Relaxed structures from a DFT study of these cases:
- the reaction EtOH → OEt* + H* (by O-H scission; EtOH = ethanol) on bare Cu(111)
- the reaction EtOH → C2H5O* + H* (by C-H scission; EtOH = ethanol) on bare Cu(111)
- ethanol adsorbed on bare Cu(111)

They can include metastable forms and reference structures, such as a clean host or a free molecule. Learned potentials proposed many of the starting structures, and made any amorphous part.

A slab (C2Cu64H6O), relaxed in r2SCAN+rVV10 with the first 32 atoms held:
73
Lattice="10.07 0 0 -5.035 8.7209 0 0 0 25" pbc="T T F"
Cu 0 1.454 6
Cu 2.518 1.454 6
Cu 5.035 1.454 6
Cu 7.552 1.454 6
Cu -1.259 3.634 6
Cu 1.259 3.634 6
Cu 3.776 3.634 6
Cu 6.294 3.634 6
Cu -2.518 5.814 6
Cu 0 5.814 6
Cu 2.518 5.814 6
Cu 5.035 5.814 6
Cu -3.776 7.994 6
Cu -1.259 7.994 6
Cu 1.259 7.994 6
Cu 3.776 7.994 6
Cu 1.259 0.727 8.056
Cu 3.776 0.727 8.056
Cu 6.294 0.727 8.056
Cu 8.811 0.727 8.056
Cu 0 2.907 8.056
Cu 2.518 2.907 8.056
Cu 5.035 2.907 8.056
Cu 7.552 2.907 8.056
Cu -1.259 5.087 8.056
Cu 1.259 5.087 8.056
Cu 3.776 5.087 8.056
Cu 6.294 5.087 8.056
Cu -2.518 7.267 8.056
Cu 0 7.267 8.056
Cu 2.518 7.267 8.056
Cu 5.035 7.267 8.056
Cu 2.507 0.005 10.095
Cu 5.027 0.005 10.099
Cu 7.546 0.004 10.096
Cu 10.062 0.004 10.098
Cu 1.25 2.183 10.094
Cu 3.768 2.185 10.101
Cu 6.286 2.185 10.1
Cu 8.804 2.183 10.095
Cu -0.007 4.378 10.122
Cu 2.511 4.364 10.094
Cu 5.026 4.366 10.101
Cu 7.543 4.365 10.096
Cu -1.255 6.539 10.125
Cu 1.24 6.539 10.124
Cu 3.771 6.548 10.092
Cu 6.283 6.548 10.093
Cu -0.009 1.458 12.134
Cu 2.506 1.46 12.142
Cu 5.025 1.463 12.139
Cu 7.543 1.458 12.139
Cu -1.281 3.625 12.119
Cu 1.264 3.625 12.121
Cu 3.769 3.638 12.144
Cu 6.28 3.638 12.138
Cu -2.551 5.82 12.118
Cu 2.533 5.814 12.114
Cu 5.025 5.821 12.142
Cu -3.789 8.001 12.138
Cu -1.28 8.02 12.122
Cu 1.257 8.017 12.126
Cu 3.768 8 12.136
Cu -0.014 5.817 12.235
O 0.118 5.914 14.385
H -1.412 3.67 14.691
H 0.896 5.426 14.686
H -1.847 6.124 14.8
C -0.978 5.692 15.302
C -1.185 4.229 15.605
H -0.297 3.788 16.065
H -0.784 6.27 16.211
H -2.022 4.103 16.295

A slab (C2Cu64H6O), relaxed in r2SCAN+rVV10 with the first 32 atoms held:
73
Lattice="10.07 0 0 -5.035 8.7209 0 0 0 25" pbc="T T F"
Cu 0 1.454 6
Cu 2.518 1.454 6
Cu 5.035 1.454 6
Cu 7.552 1.454 6
Cu -1.259 3.634 6
Cu 1.259 3.634 6
Cu 3.776 3.634 6
Cu 6.294 3.634 6
Cu -2.518 5.814 6
Cu 0 5.814 6
Cu 2.518 5.814 6
Cu 5.035 5.814 6
Cu -3.776 7.994 6
Cu -1.259 7.994 6
Cu 1.259 7.994 6
Cu 3.776 7.994 6
Cu 1.259 0.727 8.056
Cu 3.776 0.727 8.056
Cu 6.294 0.727 8.056
Cu 8.811 0.727 8.056
Cu 0 2.907 8.056
Cu 2.518 2.907 8.056
Cu 5.035 2.907 8.056
Cu 7.552 2.907 8.056
Cu -1.259 5.087 8.056
Cu 1.259 5.087 8.056
Cu 3.776 5.087 8.056
Cu 6.294 5.087 8.056
Cu -2.518 7.267 8.056
Cu 0 7.267 8.056
Cu 2.518 7.267 8.056
Cu 5.035 7.267 8.056
Cu 2.505 0.005 10.089
Cu 5.028 0.006 10.095
Cu 7.546 0.004 10.096
Cu 10.062 0.003 10.099
Cu 1.25 2.183 10.095
Cu 3.768 2.184 10.1
Cu 6.286 2.185 10.101
Cu 8.804 2.182 10.093
Cu -0.008 4.379 10.126
Cu 2.511 4.365 10.098
Cu 5.028 4.366 10.099
Cu 7.543 4.365 10.095
Cu -1.255 6.539 10.119
Cu 1.239 6.538 10.128
Cu 3.769 6.547 10.097
Cu 6.284 6.548 10.092
Cu -0.01 1.456 12.134
Cu 2.507 1.457 12.139
Cu 5.025 1.463 12.14
Cu 7.543 1.458 12.141
Cu -1.283 3.621 12.117
Cu 1.261 3.624 12.121
Cu 3.773 3.637 12.136
Cu 6.283 3.639 12.14
Cu -2.547 5.82 12.115
Cu 2.528 5.818 12.127
Cu 5.028 5.821 12.141
Cu -3.785 8 12.14
Cu -1.279 8.022 12.11
Cu 1.254 8.019 12.126
Cu 3.769 8.001 12.136
Cu -0.004 5.815 12.244
O -0.171 5.965 14.433
H -0.93 6.563 14.475
H 1.312 3.771 14.57
H -1.161 4.153 14.731
C -0.447 4.802 15.255
C 0.851 4.088 15.513
H 1.558 4.734 16.036
H 0.673 3.192 16.11
H -0.906 5.142 16.187

A slab (C2Cu64H6O), relaxed in r2SCAN+rVV10 with the first 32 atoms held:
73
Lattice="10.07 0 0 -5.035 8.7209 0 0 0 25" pbc="T T F"
Cu 0 1.454 6
Cu 2.518 1.454 6
Cu 5.035 1.454 6
Cu 7.552 1.454 6
Cu -1.259 3.634 6
Cu 1.259 3.634 6
Cu 3.776 3.634 6
Cu 6.294 3.634 6
Cu -2.518 5.814 6
Cu 0 5.814 6
Cu 2.518 5.814 6
Cu 5.035 5.814 6
Cu -3.776 7.994 6
Cu -1.259 7.994 6
Cu 1.259 7.994 6
Cu 3.776 7.994 6
Cu 1.259 0.727 8.056
Cu 3.776 0.727 8.056
Cu 6.294 0.727 8.056
Cu 8.811 0.727 8.056
Cu 0 2.907 8.056
Cu 2.518 2.907 8.056
Cu 5.035 2.907 8.056
Cu 7.552 2.907 8.056
Cu -1.259 5.087 8.056
Cu 1.259 5.087 8.056
Cu 3.776 5.087 8.056
Cu 6.294 5.087 8.056
Cu -2.518 7.267 8.056
Cu 0 7.267 8.056
Cu 2.518 7.267 8.056
Cu 5.035 7.267 8.056
Cu 7.545 0.006 10.096
Cu 10.061 0.007 10.093
Cu 1.248 2.186 10.094
Cu 3.768 2.186 10.096
Cu 6.288 2.185 10.095
Cu 8.805 2.185 10.098
Cu -0.009 4.364 10.096
Cu 2.508 4.365 10.099
Cu 5.028 4.366 10.1
Cu 7.546 4.361 10.089
Cu 1.251 6.545 10.1
Cu 3.769 6.545 10.101
Cu 6.284 6.545 10.091
Cu -1.266 6.558 10.124
Cu -2.514 8.719 10.123
Cu -0.02 8.718 10.127
Cu -0.008 1.459 12.138
Cu 2.498 1.481 12.12
Cu 5.032 1.479 12.119
Cu 7.548 1.461 12.133
Cu -1.269 3.638 12.136
Cu 1.248 3.64 12.14
Cu 3.766 3.646 12.136
Cu 6.285 3.64 12.138
Cu -2.544 5.8 12.108
Cu -0.001 5.805 12.128
Cu 2.512 5.818 12.139
Cu 5.025 5.819 12.144
Cu -3.806 7.994 12.117
Cu 1.27 7.998 12.126
Cu 3.768 8.001 12.14
Cu -1.264 8.005 12.245
O -1.426 7.828 14.426
H -2.203 7.252 14.464
H 5.129 1.286 14.556
H 2.661 0.931 14.786
C 3.379 0.259 15.275
C 4.698 0.944 15.505
H 5.413 0.27 15.978
H 4.56 1.821 16.14
H -2.09 8.63 16.216

A slab (C2Cu64H6O), relaxed in r2SCAN+rVV10 with the first 32 atoms held:
73
Lattice="10.07 0 0 -5.035 8.7209 0 0 0 25" pbc="T T F"
Cu 0 1.454 6
Cu 2.518 1.454 6
Cu 5.035 1.454 6
Cu 7.552 1.454 6
Cu -1.259 3.634 6
Cu 1.259 3.634 6
Cu 3.776 3.634 6
Cu 6.294 3.634 6
Cu -2.518 5.814 6
Cu 0 5.814 6
Cu 2.518 5.814 6
Cu 5.035 5.814 6
Cu -3.776 7.994 6
Cu -1.259 7.994 6
Cu 1.259 7.994 6
Cu 3.776 7.994 6
Cu 1.259 0.727 8.056
Cu 3.776 0.727 8.056
Cu 6.294 0.727 8.056
Cu 8.811 0.727 8.056
Cu 0 2.907 8.056
Cu 2.518 2.907 8.056
Cu 5.035 2.907 8.056
Cu 7.552 2.907 8.056
Cu -1.259 5.087 8.056
Cu 1.259 5.087 8.056
Cu 3.776 5.087 8.056
Cu 6.294 5.087 8.056
Cu -2.518 7.267 8.056
Cu 0 7.267 8.056
Cu 2.518 7.267 8.056
Cu 5.035 7.267 8.056
Cu 2.509 0.001 10.094
Cu 5.027 0.004 10.101
Cu 7.544 0.003 10.101
Cu 10.063 0.001 10.093
Cu 1.252 2.199 10.125
Cu 3.769 2.185 10.099
Cu 6.285 2.185 10.1
Cu 8.802 2.184 10.096
Cu 0.004 4.359 10.123
Cu 2.499 4.359 10.125
Cu 5.027 4.366 10.097
Cu 7.544 4.367 10.096
Cu -1.27 6.545 10.093
Cu 1.25 6.547 10.094
Cu 3.772 6.545 10.093
Cu 6.286 6.545 10.099
Cu -0.02 1.44 12.116
Cu 2.519 1.439 12.121
Cu 5.028 1.457 12.141
Cu 7.539 1.456 12.137
Cu -1.287 3.637 12.122
Cu 3.786 3.637 12.128
Cu 6.284 3.64 12.14
Cu -2.528 5.82 12.138
Cu -0.017 5.842 12.119
Cu 2.514 5.844 12.115
Cu 5.026 5.821 12.136
Cu -3.786 7.996 12.137
Cu -1.27 7.998 12.142
Cu 1.248 8.003 12.144
Cu 3.768 8 12.142
Cu 1.245 3.637 12.237
O 1.383 3.757 14.387
H -1.202 2.937 14.701
H 1.141 4.647 14.675
H 1.026 1.82 14.834
C 0.857 2.785 15.32
C -0.605 3.007 15.616
H -0.776 3.99 16.064
H 1.465 2.822 16.229
H -0.964 2.249 16.315

A slab (C2Cu64H6O), relaxed in r2SCAN+rVV10 with the first 32 atoms held:
73
Lattice="10.07 0 0 -5.035 8.7209 0 0 0 25" pbc="T T F"
Cu 0 1.454 6
Cu 2.518 1.454 6
Cu 5.035 1.454 6
Cu 7.552 1.454 6
Cu -1.259 3.634 6
Cu 1.259 3.634 6
Cu 3.776 3.634 6
Cu 6.294 3.634 6
Cu -2.518 5.814 6
Cu 0 5.814 6
Cu 2.518 5.814 6
Cu 5.035 5.814 6
Cu -3.776 7.994 6
Cu -1.259 7.994 6
Cu 1.259 7.994 6
Cu 3.776 7.994 6
Cu 1.259 0.727 8.056
Cu 3.776 0.727 8.056
Cu 6.294 0.727 8.056
Cu 8.811 0.727 8.056
Cu 0 2.907 8.056
Cu 2.518 2.907 8.056
Cu 5.035 2.907 8.056
Cu 7.552 2.907 8.056
Cu -1.259 5.087 8.056
Cu 1.259 5.087 8.056
Cu 3.776 5.087 8.056
Cu 6.294 5.087 8.056
Cu -2.518 7.267 8.056
Cu 0 7.267 8.056
Cu 2.518 7.267 8.056
Cu 5.035 7.267 8.056
Cu 7.547 0.007 10.09
Cu 10.061 0.006 10.095
Cu 1.249 2.185 10.097
Cu 3.769 2.185 10.099
Cu 6.287 2.183 10.096
Cu 8.803 2.185 10.098
Cu -0.009 4.363 10.094
Cu 2.509 4.365 10.102
Cu 5.027 4.363 10.099
Cu 7.545 4.361 10.093
Cu 1.252 6.543 10.092
Cu 3.767 6.545 10.1
Cu 6.284 6.544 10.095
Cu -1.267 6.558 10.122
Cu -2.514 8.719 10.126
Cu -0.02 8.719 10.123
Cu -0.014 1.462 12.134
Cu 2.5 1.478 12.125
Cu 5.033 1.473 12.126
Cu 7.544 1.459 12.137
Cu -1.269 3.64 12.137
Cu 1.247 3.639 12.143
Cu 3.766 3.643 12.139
Cu 6.284 3.637 12.14
Cu -2.54 5.8 12.116
Cu 0.005 5.805 12.119
Cu 2.508 5.819 12.144
Cu 5.019 5.816 12.136
Cu -3.807 7.996 12.119
Cu 1.274 7.995 12.11
Cu 3.765 8.001 12.139
Cu -1.277 8.002 12.242
O -1.053 7.956 14.431
H -0.156 7.596 14.465
H -3.703 8.092 14.535
H -2.098 6.182 14.766
C -1.915 7.144 15.265
C -3.198 7.895 15.489
H 2.022 0.132 15.976
H -3.877 7.304 16.105
H -1.398 6.953 16.21

A slab (C2Cu64H6O), relaxed in r2SCAN+rVV10 with the first 32 atoms held:
73
Lattice="10.07 0 0 -5.035 8.7209 0 0 0 25" pbc="T T F"
Cu 0 1.454 6
Cu 2.518 1.454 6
Cu 5.035 1.454 6
Cu 7.552 1.454 6
Cu -1.259 3.634 6
Cu 1.259 3.634 6
Cu 3.776 3.634 6
Cu 6.294 3.634 6
Cu -2.518 5.814 6
Cu 0 5.814 6
Cu 2.518 5.814 6
Cu 5.035 5.814 6
Cu -3.776 7.994 6
Cu -1.259 7.994 6
Cu 1.259 7.994 6
Cu 3.776 7.994 6
Cu 1.259 0.727 8.056
Cu 3.776 0.727 8.056
Cu 6.294 0.727 8.056
Cu 8.811 0.727 8.056
Cu 0 2.907 8.056
Cu 2.518 2.907 8.056
Cu 5.035 2.907 8.056
Cu 7.552 2.907 8.056
Cu -1.259 5.087 8.056
Cu 1.259 5.087 8.056
Cu 3.776 5.087 8.056
Cu 6.294 5.087 8.056
Cu -2.518 7.267 8.056
Cu 0 7.267 8.056
Cu 2.518 7.267 8.056
Cu 5.035 7.267 8.056
Cu 2.507 0.005 10.093
Cu 5.027 0.006 10.092
Cu 7.549 0.005 10.092
Cu 10.063 0.004 10.099
Cu 1.251 2.183 10.096
Cu 3.769 2.184 10.1
Cu 6.286 2.183 10.101
Cu 8.805 2.181 10.093
Cu -0.007 4.379 10.126
Cu 2.51 4.365 10.1
Cu 5.027 4.365 10.099
Cu 7.544 4.364 10.095
Cu -1.255 6.539 10.122
Cu 1.241 6.538 10.124
Cu 3.769 6.547 10.096
Cu 6.284 6.548 10.093
Cu -0.009 1.457 12.137
Cu 2.507 1.458 12.141
Cu 5.026 1.46 12.143
Cu 7.544 1.458 12.141
Cu -1.28 3.621 12.116
Cu 1.261 3.622 12.127
Cu 3.772 3.636 12.137
Cu 6.281 3.636 12.137
Cu -2.55 5.818 12.116
Cu 2.527 5.818 12.128
Cu 5.025 5.821 12.14
Cu -3.786 8 12.138
Cu -1.275 8.021 12.118
Cu 1.257 8.023 12.114
Cu 3.768 8.001 12.136
Cu -0.011 5.817 12.238
O 0.007 5.947 14.398
H -0.012 6.898 14.578
H -2.011 5.644 14.826
H -0.937 4.244 14.935
C -1.028 5.305 15.177
C -0.84 5.566 16.651
H -0.93 6.631 16.875
H 0.139 5.221 16.983
H -1.608 5.041 17.222

A slab (C2Cu64H6O), relaxed in r2SCAN+rVV10 with the first 32 atoms held:
73
Lattice="10.07 0 0 -5.035 8.7209 0 0 0 25" pbc="T T F"
Cu 0 1.454 6
Cu 2.518 1.454 6
Cu 5.035 1.454 6
Cu 7.552 1.454 6
Cu -1.259 3.634 6
Cu 1.259 3.634 6
Cu 3.776 3.634 6
Cu 6.294 3.634 6
Cu -2.518 5.814 6
Cu 0 5.814 6
Cu 2.518 5.814 6
Cu 5.035 5.814 6
Cu -3.776 7.994 6
Cu -1.259 7.994 6
Cu 1.259 7.994 6
Cu 3.776 7.994 6
Cu 1.259 0.727 8.056
Cu 3.776 0.727 8.056
Cu 6.294 0.727 8.056
Cu 8.811 0.727 8.056
Cu 0 2.907 8.056
Cu 2.518 2.907 8.056
Cu 5.035 2.907 8.056
Cu 7.552 2.907 8.056
Cu -1.259 5.087 8.056
Cu 1.259 5.087 8.056
Cu 3.776 5.087 8.056
Cu 6.294 5.087 8.056
Cu -2.518 7.267 8.056
Cu 0 7.267 8.056
Cu 2.518 7.267 8.056
Cu 5.035 7.267 8.056
Cu 5.022 0.012 10.13
Cu 7.545 0.001 10.085
Cu 10.063 0.003 10.089
Cu 1.252 2.186 10.085
Cu 3.778 2.188 10.112
Cu 6.281 2.187 10.107
Cu 8.805 2.186 10.084
Cu -0.009 4.379 10.093
Cu 2.527 4.354 10.115
Cu 5.03 4.355 10.112
Cu 7.536 4.366 10.131
Cu -3.768 6.54 10.102
Cu -1.262 6.542 10.06
Cu 1.239 6.539 10.094
Cu 3.768 6.544 10.084
Cu -2.513 8.713 10.103
Cu 2.474 1.438 12.099
Cu 7.582 1.436 12.103
Cu -0.007 1.457 12.13
Cu -1.242 3.616 12.121
Cu 1.23 3.643 12.117
Cu 2.496 5.834 12.118
Cu 5.026 5.857 12.097
Cu -3.805 8.01 12.127
Cu 1.282 7.988 12.121
Cu 3.769 7.997 12.13
Cu 5.029 1.369 12.18
Cu 3.691 3.683 12.177
Cu 6.363 3.68 12.181
Cu -2.511 5.838 12.174
Cu -0.011 5.82 12.172
Cu -1.275 7.974 12.172
H -1.259 6.543 13.13
O 5.021 2.914 13.444
C 5.004 2.897 14.877
H 3.702 1.19 15.029
H 2.862 2.751 15.04
H 5.903 2.372 15.215
H 5.06 3.933 15.227
C 3.754 2.222 15.387
H 3.745 2.208 16.479

A slab (C2Cu64H6O), relaxed in r2SCAN+rVV10 with the first 32 atoms held:
73
Lattice="10.07 0 0 -5.035 8.7209 0 0 0 25" pbc="T T F"
Cu 0 1.454 6
Cu 2.518 1.454 6
Cu 5.035 1.454 6
Cu 7.552 1.454 6
Cu -1.259 3.634 6
Cu 1.259 3.634 6
Cu 3.776 3.634 6
Cu 6.294 3.634 6
Cu -2.518 5.814 6
Cu 0 5.814 6
Cu 2.518 5.814 6
Cu 5.035 5.814 6
Cu -3.776 7.994 6
Cu -1.259 7.994 6
Cu 1.259 7.994 6
Cu 3.776 7.994 6
Cu 1.259 0.727 8.056
Cu 3.776 0.727 8.056
Cu 6.294 0.727 8.056
Cu 8.811 0.727 8.056
Cu 0 2.907 8.056
Cu 2.518 2.907 8.056
Cu 5.035 2.907 8.056
Cu 7.552 2.907 8.056
Cu -1.259 5.087 8.056
Cu 1.259 5.087 8.056
Cu 3.776 5.087 8.056
Cu 6.294 5.087 8.056
Cu -2.518 7.267 8.056
Cu 0 7.267 8.056
Cu 2.518 7.267 8.056
Cu 5.035 7.267 8.056
Cu 2.514 0 10.096
Cu 5.035 0.003 10.093
Cu 7.542 0.028 10.119
Cu 10.058 0 10.088
Cu 1.253 2.184 10.097
Cu 3.775 2.182 10.096
Cu 6.296 2.193 10.123
Cu 8.792 2.184 10.135
Cu -2.511 4.352 10.113
Cu -0.018 4.355 10.122
Cu 2.51 4.37 10.089
Cu 5.028 4.36 10.084
Cu -1.281 6.535 10.114
Cu 1.255 6.549 10.087
Cu 3.786 6.534 10.114
Cu 6.286 6.543 10.083
Cu 0.028 1.43 12.103
Cu 5.01 1.446 12.12
Cu 2.518 1.453 12.14
Cu 1.279 3.638 12.122
Cu 3.747 3.63 12.119
Cu 6.246 3.655 12.144
Cu 0.003 5.835 12.124
Cu 2.511 5.821 12.128
Cu -3.778 8.008 12.12
Cu -1.266 7.996 12.135
Cu 1.246 7.991 12.129
Cu 3.776 7.985 12.114
Cu -1.216 3.646 12.199
Cu -2.532 5.834 12.167
Cu 5.026 5.818 12.188
Cu 7.526 1.46 12.267
H 6.292 5.093 13.125
C 7.642 2.066 14.176
O -1.503 3.217 14.237
H 6.669 2.414 14.535
H -1.948 3.959 14.666
H 9.16 0.637 14.773
H 7.496 0.117 15.057
C 8.169 0.978 15.085
H 8.239 1.337 16.12
